Relaxed structures from a DFT study of these cases:
- an inhibitor layer of butanethiol (bound by BuSH → C4H9S* + H*) on bare NiSi(010), in the setting Pnma, whose b is the shortest axis
- a full inhibitor layer of butanethiol (bound by BuSH → C4H9S* + H*) on bare NiSi(010), in the setting Pnma, whose b is the shortest axis

They can include metastable forms and reference structures, such as a clean host or a free molecule. Learned potentials proposed many of the starting structures, and made any amorphous part.

A slab (40 Ni and 40 Si atoms), relaxed in r2SCAN+rVV10 with the first 32 atoms held:
80
Lattice="10.1792 0 0 0 11.0949 0 0 0 27.5" pbc="T T F"
Si 4.181 0.468 6
Si 9.271 0.468 6
Si 1.636 2.305 6
Si 6.726 2.305 6
Ni 5.048 3.819 6
Ni 10.138 3.819 6
Ni 2.503 4.502 6
Ni 7.593 4.502 6
Si 4.181 6.016 6
Si 9.271 6.016 6
Si 1.636 7.853 6
Si 6.726 7.853 6
Ni 5.048 9.367 6
Ni 10.138 9.367 6
Ni 2.503 10.049 6
Ni 7.593 10.049 6
Ni 2.586 1.045 7.674
Ni 7.676 1.045 7.674
Ni 0.041 1.728 7.674
Ni 5.131 1.728 7.674
Si 3.453 3.242 7.674
Si 8.543 3.242 7.674
Si 0.908 5.079 7.674
Si 5.998 5.079 7.674
Ni 2.586 6.593 7.674
Ni 7.676 6.593 7.674
Ni 0.041 7.276 7.674
Ni 5.131 7.276 7.674
Si 3.453 8.79 7.674
Si 8.543 8.79 7.674
Si 0.908 10.626 7.674
Si 5.998 10.626 7.674
Si 4.181 5.863 9.209
Si 9.271 5.863 9.209
Si 1.637 8.006 9.209
Si 6.726 8.006 9.209
Si 4.165 0.564 9.42
Si 9.255 0.563 9.42
Si 1.62 2.21 9.42
Si 6.71 2.21 9.42
Ni 5.029 3.732 9.374
Ni 10.119 3.732 9.374
Ni 2.473 4.41 9.354
Ni 7.562 4.41 9.354
Ni 5.017 9.459 9.354
Ni 10.107 9.459 9.354
Ni 2.484 10.137 9.374
Ni 7.574 10.137 9.375
Ni 2.587 6.61 10.658
Ni 7.676 6.61 10.658
Ni 0.042 7.258 10.658
Ni 5.131 7.258 10.658
Si 0.886 5.154 10.928
Si 5.975 5.154 10.928
Si 3.431 8.715 10.928
Si 8.52 8.714 10.928
Ni 2.537 1.098 11.237
Ni 7.627 1.097 11.237
Ni 5.082 1.677 11.237
Ni 10.172 1.677 11.237
Si 3.48 3.321 11.168
Si 8.57 3.32 11.168
Si 0.937 10.548 11.168
Si 6.025 10.548 11.168
Ni 2.465 4.935 12.538
Ni 7.555 4.934 12.538
Ni 5.01 8.934 12.538
Ni 10.1 8.935 12.537
Si 4.128 0.015 12.629
Si 9.218 0.015 12.627
Si 1.583 2.759 12.629
Si 6.673 2.759 12.628
Ni 4.969 4.181 12.613
Ni 10.059 4.181 12.612
Si 4.271 6.409 12.615
Si 9.361 6.409 12.614
Si 1.726 7.459 12.615
Si 6.816 7.46 12.614
Ni 2.424 9.687 12.613
Ni 7.514 9.688 12.612

A slab (40 Ni and 40 Si atoms), relaxed in r2SCAN+rVV10 with the first 32 atoms held:
80
Lattice="10.1792 0 0 0 11.0949 0 0 0 27.5" pbc="T T F"
Si 4.181 0.468 6
Si 9.271 0.468 6
Si 1.636 2.305 6
Si 6.726 2.305 6
Ni 5.048 3.819 6
Ni 10.138 3.819 6
Ni 2.503 4.502 6
Ni 7.593 4.502 6
Si 4.181 6.016 6
Si 9.271 6.016 6
Si 1.636 7.853 6
Si 6.726 7.853 6
Ni 5.048 9.367 6
Ni 10.138 9.367 6
Ni 2.503 10.049 6
Ni 7.593 10.049 6
Ni 2.586 1.045 7.674
Ni 7.676 1.045 7.674
Ni 0.041 1.728 7.674
Ni 5.131 1.728 7.674
Si 3.453 3.242 7.674
Si 8.543 3.242 7.674
Si 0.908 5.079 7.674
Si 5.998 5.079 7.674
Ni 2.586 6.593 7.674
Ni 7.676 6.593 7.674
Ni 0.041 7.276 7.674
Ni 5.131 7.276 7.674
Si 3.453 8.79 7.674
Si 8.543 8.79 7.674
Si 0.908 10.626 7.674
Si 5.998 10.626 7.674
Ni 2.485 4.456 9.343
Ni 7.575 4.455 9.344
Si 4.181 5.934 9.27
Si 9.269 5.935 9.271
Si 1.636 7.934 9.27
Si 6.727 7.933 9.272
Ni 5.031 9.413 9.345
Ni 10.119 9.413 9.342
Si 4.168 0.521 9.388
Si 9.256 0.523 9.388
Si 1.622 2.254 9.388
Si 6.714 2.251 9.39
Ni 5.036 3.771 9.354
Ni 10.124 3.772 9.354
Ni 2.491 10.097 9.354
Ni 7.58 10.097 9.355
Ni 2.586 6.606 10.827
Ni 7.677 6.604 10.831
Ni 0.043 7.265 10.828
Ni 5.132 7.262 10.828
Si 0.898 5.12 10.966
Si 5.989 5.117 10.969
Si 3.441 8.747 10.966
Si 8.531 8.749 10.968
Ni 2.558 1.079 11.147
Ni 0.014 1.694 11.147
Ni 5.104 1.697 11.147
Si 3.468 3.282 11.094
Si 8.556 3.277 11.096
Si 0.922 10.591 11.091
Si 6.011 10.594 11.095
Ni 7.647 1.08 11.155
Ni 2.471 4.719 12.546
Ni 7.565 4.719 12.548
Ni 5.016 9.156 12.54
Ni 10.107 9.152 12.544
Si 4.16 0.183 12.637
Si 9.253 0.178 12.638
Si 1.623 2.593 12.64
Si 6.709 2.596 12.643
Ni 4.99 4.005 12.585
Ni 10.082 4.002 12.579
Si 4.242 6.177 12.629
Si 9.338 6.175 12.629
Si 1.698 7.689 12.629
Si 6.784 7.692 12.627
Ni 2.445 9.863 12.578
Ni 7.533 9.864 12.58
